Relaxed structures from a DFT study of MoCl4 adsorbed on Mo(321)

They can include metastable forms and reference structures, such as a clean host or a free molecule. Learned potentials proposed many of the starting structures, and made any amorphous part.

A slab (Cl4Mo67), relaxed in rev-vdW-DF2 with the first 30 atoms held:
71
Lattice="9.9571 0 0 -1.9914 11.1768 0 0 0 25" pbc="T T F"
Mo 0 0 6
Mo 7.966 1.863 6
Mo 5.974 3.726 6
Mo 3.983 5.588 6
Mo 1.991 7.451 6
Mo 0 9.314 6
Mo 2.987 0.532 6.841
Mo 0.996 2.395 6.841
Mo 8.961 4.258 6.841
Mo 6.97 6.121 6.841
Mo 4.978 7.983 6.841
Mo 2.987 9.846 6.841
Mo 5.974 1.065 7.683
Mo 3.983 2.927 7.683
Mo 1.991 4.79 7.683
Mo 0 6.653 7.683
Mo 7.966 8.516 7.683
Mo 5.974 10.379 7.683
Mo 8.961 1.597 8.525
Mo 6.97 3.46 8.525
Mo 4.978 5.322 8.525
Mo 2.987 7.185 8.525
Mo 0.996 9.048 8.525
Mo -0.996 10.911 8.525
Mo 3.983 0.266 9.366
Mo 1.991 2.129 9.366
Mo 0 3.992 9.366
Mo 7.966 5.854 9.366
Mo 5.974 7.717 9.366
Mo 3.983 9.58 9.366
Mo 6.989 0.789 10.216
Mo 4.994 2.652 10.22
Mo 2.997 4.523 10.221
Mo 1.019 6.39 10.216
Mo -0.967 8.245 10.216
Mo 6.994 10.1 10.205
Mo 7.988 3.194 11.043
Mo 6.005 5.041 11.033
Mo 0.043 1.308 11.067
Mo 4.023 6.899 11.079
Mo 2.041 8.762 11.081
Mo 0.042 10.63 11.078
Mo 3.002 1.846 11.879
Mo 1.038 3.728 11.897
Mo -0.952 5.552 11.904
Mo 7.012 7.42 11.909
Mo 5.02 9.277 11.906
Mo 3.013 11.153 11.918
Mo 7.971 0.494 12.707
Mo 5.968 2.387 12.725
Mo 3.989 4.246 12.727
Mo 2.013 6.122 12.792
Mo 0.042 7.949 12.787
Mo 8.007 9.827 12.761
Mo 0.994 1.033 13.531
Mo 8.964 2.916 13.535
Mo 6.926 4.756 13.535
Mo 4.969 6.692 13.52
Mo 2.993 8.54 13.509
Mo 0.996 10.433 13.505
Mo 2.01 3.448 14.191
Mo 7.961 7.235 14.222
Mo 5.981 9.059 14.241
Mo 4.037 10.896 14.25
Mo 3.995 1.61 14.287
Mo -0.011 5.338 14.305
Mo 7.615 3.379 15.517
Cl 9.581 1.694 15.727
Cl 5.829 5.173 15.791
Cl 5.891 1.554 16.078
Cl -0.779 4.94 16.642

A slab (Cl4Mo67), relaxed in rev-vdW-DF2 with the first 30 atoms held:
71
Lattice="9.9571 0 0 -1.9914 11.1768 0 0 0 25" pbc="T T F"
Mo 0 0 6
Mo 7.966 1.863 6
Mo 5.974 3.726 6
Mo 3.983 5.588 6
Mo 1.991 7.451 6
Mo 0 9.314 6
Mo 2.987 0.532 6.841
Mo 0.996 2.395 6.841
Mo 8.961 4.258 6.841
Mo 6.97 6.121 6.841
Mo 4.978 7.983 6.841
Mo 2.987 9.846 6.841
Mo 5.974 1.065 7.683
Mo 3.983 2.927 7.683
Mo 1.991 4.79 7.683
Mo 0 6.653 7.683
Mo 7.966 8.516 7.683
Mo 5.974 10.379 7.683
Mo 8.961 1.597 8.525
Mo 6.97 3.46 8.525
Mo 4.978 5.322 8.525
Mo 2.987 7.185 8.525
Mo 0.996 9.048 8.525
Mo -0.996 10.911 8.525
Mo 3.983 0.266 9.366
Mo 1.991 2.129 9.366
Mo 0 3.992 9.366
Mo 7.966 5.854 9.366
Mo 5.974 7.717 9.366
Mo 3.983 9.58 9.366
Mo 6.972 0.786 10.184
Mo 4.985 2.659 10.236
Mo 3.01 4.532 10.213
Mo 1.021 6.39 10.212
Mo -0.967 8.246 10.21
Mo 6.988 10.113 10.219
Mo 0.027 1.306 11.058
Mo 7.999 3.16 11.051
Mo 6.026 5.033 11.064
Mo 4.03 6.896 11.068
Mo 2.044 8.773 11.074
Mo 0.042 10.636 11.076
Mo 4.991 0.012 11.899
Mo 2.999 1.87 11.866
Mo 1.019 3.7 11.9
Mo -0.951 5.562 11.903
Mo 7.021 7.429 11.894
Mo 5.012 9.303 11.919
Mo 7.945 0.531 12.729
Mo 5.968 2.384 12.736
Mo 3.979 4.242 12.784
Mo 2.019 6.112 12.757
Mo 0.04 7.968 12.757
Mo 8.036 9.815 12.802
Mo 6.94 4.819 13.472
Mo 4.954 6.639 13.479
Mo 3.02 8.573 13.497
Mo 1.063 10.37 13.477
Mo 1.011 1.055 13.554
Mo 8.933 2.94 13.575
Mo 1.956 3.566 14.243
Mo 0.014 5.327 14.23
Mo 7.946 7.154 14.23
Mo 3.979 1.526 14.311
Mo 6.068 8.975 14.279
Mo 4.041 10.968 14.41
Mo 8.851 0.374 14.946
Cl 1.948 1.744 15.918
Cl 8.457 2.537 16.023
Cl 5.247 1.151 16.332
Cl 5.46 9.958 16.442

A slab (Cl4Mo67), relaxed in rev-vdW-DF2 with the first 30 atoms held:
71
Lattice="9.9571 0 0 -1.9914 11.1768 0 0 0 25" pbc="T T F"
Mo 0 0 6
Mo 7.966 1.863 6
Mo 5.974 3.726 6
Mo 3.983 5.588 6
Mo 1.991 7.451 6
Mo 0 9.314 6
Mo 2.987 0.532 6.841
Mo 0.996 2.395 6.841
Mo 8.961 4.258 6.841
Mo 6.97 6.121 6.841
Mo 4.978 7.983 6.841
Mo 2.987 9.846 6.841
Mo 5.974 1.065 7.683
Mo 3.983 2.927 7.683
Mo 1.991 4.79 7.683
Mo 0 6.653 7.683
Mo 7.966 8.516 7.683
Mo 5.974 10.379 7.683
Mo 8.961 1.597 8.525
Mo 6.97 3.46 8.525
Mo 4.978 5.322 8.525
Mo 2.987 7.185 8.525
Mo 0.996 9.048 8.525
Mo -0.996 10.911 8.525
Mo 3.983 0.266 9.366
Mo 1.991 2.129 9.366
Mo 0 3.992 9.366
Mo 7.966 5.854 9.366
Mo 5.974 7.717 9.366
Mo 3.983 9.58 9.366
Mo 6.989 0.787 10.213
Mo 4.994 2.65 10.217
Mo 2.996 4.521 10.219
Mo 1.017 6.391 10.215
Mo -0.97 8.243 10.221
Mo 6.993 10.101 10.207
Mo 7.988 3.195 11.048
Mo 5.997 5.047 11.021
Mo 0.038 1.31 11.075
Mo 4.022 6.902 11.073
Mo 2.043 8.764 11.08
Mo 0.039 10.628 11.082
Mo 3.002 1.839 11.881
Mo 1.034 3.72 11.887
Mo -0.947 5.56 11.915
Mo 7.006 7.424 11.906
Mo 5.024 9.274 11.91
Mo 3.018 11.151 11.915
Mo 7.97 0.498 12.715
Mo 5.967 2.379 12.72
Mo 3.98 4.238 12.71
Mo 2.026 6.125 12.776
Mo 0.031 7.958 12.799
Mo 8.007 9.818 12.769
Mo 0.987 1.052 13.531
Mo 6.886 4.775 13.494
Mo 4.981 6.701 13.543
Mo 2.997 8.545 13.509
Mo 0.995 10.424 13.503
Mo 8.946 2.933 13.568
Mo 1.995 3.454 14.189
Mo 6.013 9.034 14.249
Mo 4.041 10.901 14.248
Mo 3.988 1.591 14.278
Mo 0.032 5.3 14.253
Mo 7.988 7.231 14.277
Mo 7.52 3.504 15.513
Cl 5.527 5.103 15.659
Cl 9.479 1.861 15.836
Cl 5.894 1.602 16.056
Cl 8.751 5.571 16.418

A slab (Cl4Mo67), relaxed in rev-vdW-DF2 with the first 30 atoms held:
71
Lattice="9.9571 0 0 -1.9914 11.1768 0 0 0 25" pbc="T T F"
Mo 0 0 6
Mo 7.966 1.863 6
Mo 5.974 3.726 6
Mo 3.983 5.588 6
Mo 1.991 7.451 6
Mo 0 9.314 6
Mo 2.987 0.532 6.841
Mo 0.996 2.395 6.841
Mo 8.961 4.258 6.841
Mo 6.97 6.121 6.841
Mo 4.978 7.983 6.841
Mo 2.987 9.846 6.841
Mo 5.974 1.065 7.683
Mo 3.983 2.927 7.683
Mo 1.991 4.79 7.683
Mo 0 6.653 7.683
Mo 7.966 8.516 7.683
Mo 5.974 10.379 7.683
Mo 8.961 1.597 8.525
Mo 6.97 3.46 8.525
Mo 4.978 5.322 8.525
Mo 2.987 7.185 8.525
Mo 0.996 9.048 8.525
Mo -0.996 10.911 8.525
Mo 3.983 0.266 9.366
Mo 1.991 2.129 9.366
Mo 0 3.992 9.366
Mo 7.966 5.854 9.366
Mo 5.974 7.717 9.366
Mo 3.983 9.58 9.366
Mo 6.989 0.787 10.213
Mo 4.994 2.65 10.217
Mo 2.997 4.521 10.219
Mo 1.017 6.391 10.215
Mo -0.969 8.243 10.221
Mo 6.993 10.101 10.207
Mo 7.988 3.195 11.048
Mo 5.998 5.047 11.021
Mo 0.039 1.31 11.074
Mo 4.022 6.902 11.073
Mo 2.044 8.765 11.08
Mo 0.04 10.628 11.082
Mo 3.003 1.839 11.881
Mo 1.035 3.72 11.886
Mo -0.947 5.56 11.915
Mo 7.007 7.423 11.907
Mo 5.025 9.273 11.91
Mo 3.019 11.152 11.915
Mo 7.97 0.497 12.714
Mo 5.969 2.379 12.722
Mo 3.981 4.238 12.711
Mo 2.027 6.125 12.777
Mo 0.032 7.959 12.799
Mo 8.008 9.819 12.769
Mo 0.986 1.051 13.531
Mo 6.886 4.775 13.496
Mo 4.981 6.7 13.543
Mo 2.998 8.545 13.509
Mo 0.996 10.424 13.503
Mo 8.948 2.933 13.563
Mo 1.997 3.454 14.188
Mo 6.014 9.036 14.249
Mo 4.041 10.901 14.248
Mo 3.987 1.591 14.278
Mo 0.033 5.301 14.253
Mo 7.989 7.232 14.277
Mo 7.525 3.502 15.511
Cl 5.537 5.107 15.664
Cl 9.496 1.853 15.825
Cl 5.893 1.603 16.057
Cl 8.76 5.562 16.421

A slab (Cl4Mo67), relaxed in rev-vdW-DF2 with the first 30 atoms held:
71
Lattice="9.9571 0 0 -1.9914 11.1768 0 0 0 25" pbc="T T F"
Mo 0 0 6
Mo 7.966 1.863 6
Mo 5.974 3.726 6
Mo 3.983 5.588 6
Mo 1.991 7.451 6
Mo 0 9.314 6
Mo 2.987 0.532 6.841
Mo 0.996 2.395 6.841
Mo 8.961 4.258 6.841
Mo 6.97 6.121 6.841
Mo 4.978 7.983 6.841
Mo 2.987 9.846 6.841
Mo 5.974 1.065 7.683
Mo 3.983 2.927 7.683
Mo 1.991 4.79 7.683
Mo 0 6.653 7.683
Mo 7.966 8.516 7.683
Mo 5.974 10.379 7.683
Mo 8.961 1.597 8.525
Mo 6.97 3.46 8.525
Mo 4.978 5.322 8.525
Mo 2.987 7.185 8.525
Mo 0.996 9.048 8.525
Mo -0.996 10.911 8.525
Mo 3.983 0.266 9.366
Mo 1.991 2.129 9.366
Mo 0 3.992 9.366
Mo 7.966 5.854 9.366
Mo 5.974 7.717 9.366
Mo 3.983 9.58 9.366
Mo 6.984 0.796 10.206
Mo 4.998 2.66 10.209
Mo 3.012 4.52 10.219
Mo 1.022 6.386 10.225
Mo -0.973 8.242 10.218
Mo 6.986 10.097 10.208
Mo 0.038 1.303 11.073
Mo 8.008 3.177 11.065
Mo 6.012 5.034 11.067
Mo 4.019 6.913 11.079
Mo 2.018 8.779 11.083
Mo 0.027 10.614 11.051
Mo 4.991 0.003 11.841
Mo 3.016 1.821 11.888
Mo 1.044 3.696 11.902
Mo -0.959 5.554 11.895
Mo 6.995 7.433 11.914
Mo 5.001 9.317 11.924
Mo 8.049 0.537 12.714
Mo 0 7.961 12.742
Mo 7.966 9.825 12.74
Mo 5.991 2.363 12.773
Mo 4.011 4.224 12.77
Mo 2.01 6.117 12.75
Mo 1.005 1.112 13.481
Mo 8.935 2.965 13.491
Mo 6.936 4.806 13.482
Mo 4.974 6.689 13.478
Mo 2.945 8.525 13.584
Mo 0.981 10.378 13.612
Mo 2.009 3.44 14.228
Mo -0.019 5.269 14.211
Mo 7.961 7.149 14.22
Mo 4.025 10.934 14.24
Mo 4.004 1.574 14.315
Mo 5.978 9.038 14.277
Cl -0.06 10.112 15.852
Cl 2.566 7.824 15.961
Mo 2.363 10.225 15.966
Cl 4.93 10.135 16.418
Cl 3.983 1.363 16.76
